Relaxed surfaces of GdKC2O6 (P3m1)

Miller indices refer to the conventional cell with roughly a = 4.8 Å, c = 6.5 Å. A slab's termination, or an adsorbate's site, needn't be the most stable one. Unless it was free, the lattice is the bulk crystal's, which may come from another functional.

A (10-13) slab (24 C, 12 Gd, 12 K and 72 O atoms), relaxed in r2SCAN with the first 44 atoms held:
120
Lattice="9.9404 0 0 -2.4851 14.2861 0 0 0 26.1862" pbc="T T F"
Gd 2.485 11.671 11.041
Gd 7.455 11.671 11.041
K 2.485 5.122 11.463
K 7.455 5.122 11.463
O 1.11 2.714 11.698
O 3.86 2.714 11.698
O 6.08 2.714 11.698
O 8.83 2.714 11.698
C 0 3.289 11.983
C 4.97 3.289 11.983
O 0 11.409 11.953
O 4.97 11.409 11.953
O 0 4.452 12.521
O 4.97 4.452 12.521
C 0 12.554 12.531
C 4.97 12.554 12.531
O -1.11 13.147 12.775
O 1.11 13.147 12.775
O 3.86 13.147 12.775
O 6.081 13.147 12.775
Gd 2.485 1.276 12.882
Gd 7.455 1.276 12.882
K 0 9.013 13.304
K 4.97 9.013 13.304
O 1.375 6.605 13.54
O 3.595 6.605 13.54
O 6.345 6.605 13.54
O 8.565 6.605 13.54
O 0 1.013 13.794
O 4.97 1.013 13.794
C 2.485 7.179 13.825
C 7.455 7.179 13.825
C 0 2.158 14.372
C 4.97 2.158 14.372
O 2.485 8.343 14.362
O 7.455 8.343 14.362
O 1.11 2.752 14.617
O 3.86 2.752 14.617
O 6.081 2.752 14.617
O 8.83 2.752 14.617
Gd 0 5.166 14.724
Gd 4.97 5.166 14.724
K 2.485 12.904 15.145
K 7.455 12.904 15.145
O -0.769 5.834 7.887
O 4.203 5.833 7.886
O 1.453 9.068 7.875
O 6.423 9.068 7.875
K 0.038 11.353 7.937
K 5.008 11.353 7.937
O -1.295 9.054 8.019
O 3.675 9.054 8.019
C 2.548 9.559 8.297
C 7.519 9.559 8.297
O -0.641 3.694 8.584
O 4.33 3.694 8.585
C -0.387 4.898 8.723
C 4.584 4.897 8.724
Gd 0.157 7.522 9.009
Gd 5.127 7.521 9.009
O 2.508 10.665 9.002
O 7.478 10.665 9.002
K -0.003 1.433 9.528
K 4.967 1.432 9.529
O 0.288 5.37 9.769
O 5.258 5.369 9.77
O -1.105 13.092 9.784
O 1.115 13.095 9.792
O 3.865 13.092 9.784
O 6.085 13.095 9.792
C 0.002 13.658 10.102
C 4.972 13.658 10.102
O 2.08 7.679 10.39
O 7.05 7.679 10.391
O 2.485 0.505 10.701
O 7.455 0.505 10.701
O -0.864 8.453 10.856
O 4.106 8.452 10.857
C 2.831 8.537 10.957
C 7.801 8.537 10.957
O 2.325 9.51 11.658
O 7.295 9.51 11.658
O -1.123 10.716 15.274
O 1.097 10.714 15.269
O 3.848 10.716 15.274
O 6.068 10.715 15.272
C -0.012 11.241 15.558
C 4.958 11.242 15.559
O -0.009 12.411 16.193
O 4.961 12.412 16.194
O 1.576 5.119 16.341
O 6.547 5.119 16.339
Gd 2.461 9.198 16.481
Gd 7.432 9.198 16.481
O 3.745 5.392 16.618
O 8.716 5.394 16.618
C 2.559 5.874 16.674
C 7.529 5.875 16.674
K 2.509 2.62 16.924
K 7.48 2.621 16.924
O 2.358 7.076 17.053
O 7.326 7.076 17.053
O -0.056 8.832 17.121
O 4.914 8.832 17.121
C -0.039 9.865 17.853
C 4.931 9.865 17.854
O 1.115 0.285 17.952
O 3.828 0.289 17.96
O 6.086 0.286 17.963
O 8.798 0.288 17.952
O 1.075 10.441 18.177
O 6.045 10.439 18.179
O -1.136 10.464 18.191
O 3.835 10.465 18.19
C 2.471 14.061 18.26
C 7.441 14.06 18.251
Gd -0.014 12.629 18.353
Gd 4.956 12.629 18.354
O 2.468 12.892 18.857
O 7.439 12.893 18.851

A (10-13) slab (24 C, 12 Gd, 12 K and 72 O atoms, net moment 0.1 μB), relaxed in r2SCAN with the first 42 atoms held:
120
Lattice="9.9404 0 0 -2.4851 14.2861 0 0 0 26.6076" pbc="T T F"
K 2.485 5.122 11.463
K 7.455 5.122 11.463
O 1.11 2.714 11.698
O 3.86 2.714 11.698
O 6.08 2.714 11.698
O 8.83 2.714 11.698
C 0 3.289 11.983
C 4.97 3.289 11.983
O 0 11.409 11.953
O 4.97 11.409 11.953
O 0 4.452 12.521
O 4.97 4.452 12.521
C 0 12.554 12.531
C 4.97 12.554 12.531
O -1.11 13.147 12.775
O 1.11 13.147 12.775
O 3.86 13.147 12.775
O 6.081 13.147 12.775
Gd 2.485 1.276 12.882
Gd 7.455 1.276 12.882
K 0 9.013 13.304
K 4.97 9.013 13.304
O 1.375 6.605 13.54
O 3.595 6.605 13.54
O 6.345 6.605 13.54
O 8.565 6.605 13.54
O 0 1.013 13.794
O 4.97 1.013 13.794
C 2.485 7.179 13.825
C 7.455 7.179 13.825
C 0 2.158 14.372
C 4.97 2.158 14.372
O 2.485 8.343 14.362
O 7.455 8.343 14.362
O 1.11 2.752 14.617
O 3.86 2.752 14.617
O 6.081 2.752 14.617
O 8.83 2.752 14.617
Gd 0 5.166 14.724
Gd 4.97 5.166 14.724
K 2.485 12.904 15.145
K 7.455 12.904 15.145
K -0.346 11.619 7.744
O 0.057 6.01 7.771
O -1.312 9.123 7.956
O 6.409 8.943 8.12
O 2.402 8.555 8.427
C 7.49 9.536 8.402
O -0.009 3.885 8.511
C 0.053 5.113 8.71
O 3.697 5.918 8.96
C 2.444 9.72 8.964
O 7.489 10.61 9.14
O 4.776 3.965 9.208
C 4.775 5.211 9.193
Gd 0.137 7.789 9.162
O 1.357 10.36 9.234
Gd 4.738 7.933 9.301
O 3.562 10.224 9.349
K -0.055 1.505 9.456
K 4.972 1.474 9.487
O 5.844 5.923 9.459
O -1.156 13.247 9.748
O 1.066 13.222 9.661
O 6.029 13.186 9.781
O 3.798 13.277 9.805
O 0.109 5.61 9.935
C -0.022 13.761 10.058
C 4.941 13.758 10.102
O 2.498 0.564 10.741
O 7.474 0.601 10.742
O 8.337 8.031 10.692
Gd 2.474 11.779 10.896
O 6.169 8.416 11.029
Gd 7.415 11.832 11.012
O 1.265 8.18 11.147
O 3.472 8.004 11.236
C 7.394 8.729 11.187
C 2.403 8.664 11.454
O 7.665 9.77 11.925
O 2.471 9.818 12.045
O 1.097 10.724 15.37
O 5.983 10.677 15.389
O -1.113 10.762 15.354
C 0.003 11.28 15.655
O 3.817 10.721 15.845
C 4.961 11.259 15.857
O 0.006 12.427 16.305
O 8.532 5.774 16.43
Gd 7.484 9.278 16.421
O 5.074 12.467 16.363
O 1.395 5.108 16.545
Gd 2.347 9.113 16.474
O 3.611 5.132 16.613
O 6.4 5.17 16.6
C 2.476 5.737 16.743
C 7.338 6.045 16.729
K 7.337 2.444 16.918
K 2.589 2.528 16.87
O 2.491 6.965 17.114
O -0.056 8.758 17.145
O 7.012 7.214 17.199
O 4.882 1.258 17.694
O 9.267 0.436 17.869
C -0.028 9.759 17.934
O 4.136 9.023 18.085
O 5.983 10.297 18.14
O 1.564 0.377 18.188
O -1.119 10.346 18.292
O 1.102 10.292 18.284
C -2.098 14.214 18.329
C 5.252 0.277 18.372
K 4.822 6.549 18.494
C 4.746 10.067 18.491
Gd 0.084 12.503 18.506
Gd 5.43 12.754 18.524
O 1.956 13.597 18.713
O 6.496 0.152 18.757
O -2.208 13.041 18.975
O 4.171 10.963 19.212

A (01-12) slab (12 C, 6 Gd, 6 K and 36 O atoms), relaxed in r2SCAN with the first 20 atoms held:
60
Lattice="4.9702 0 0 0 10.5573 0 0 0 29.4074" pbc="T T F"
O 1.375 1.247 12.78
O 3.596 1.247 12.78
O 0 5.752 12.763
C 2.485 1.75 13.178
Gd 0 3.481 13.219
C 0 6.79 13.515
O 2.485 2.815 13.894
O 1.11 7.32 13.876
O 3.86 7.32 13.876
K 0 9.857 14.153
O 1.11 4.757 15.272
O 3.86 4.757 15.272
O 2.485 9.262 15.255
C 0 5.26 15.67
Gd 2.485 6.991 15.71
C 2.485 10.3 16.007
O 1.375 0.272 16.368
O 3.595 0.272 16.368
O 0 6.325 16.385
K 2.485 2.809 16.644
O 0 9.423 7.623
O 2.485 7.169 7.767
C 2.485 5.984 8.304
Gd 0 7.335 8.341
C 0 10.409 8.446
O 1.362 5.439 8.583
O 3.608 5.439 8.583
O 1.101 0.346 8.871
O 3.869 0.346 8.871
K 0 3.044 9.098
O 2.485 2.307 10.228
O 1.108 8.276 10.264
O 3.862 8.276 10.264
Gd 2.485 0.062 10.61
C 0 8.791 10.69
C 2.485 3.303 11.031
O 1.376 3.809 11.42
O 3.594 3.809 11.42
O 0 9.831 11.407
K 2.485 6.296 11.634
O 1.385 8.227 17.764
O 3.586 8.227 17.764
Gd 0 10.156 18.099
C 2.485 8.756 18.168
O 0 1.714 18.674
C 0 2.999 18.825
O 2.485 9.859 18.821
O 1.114 3.623 18.883
O 3.856 3.623 18.883
K 0 6.306 19.49
O 2.485 6.048 20.666
Gd 2.485 3.875 20.782
C 2.485 7.398 20.869
O 1.37 7.98 20.933
O 3.6 7.98 20.933
O 0 4.039 21.5
O 1.126 2.138 21.688
O 3.844 2.138 21.688
C 0 2.745 21.651
K 2.485 10.288 21.727
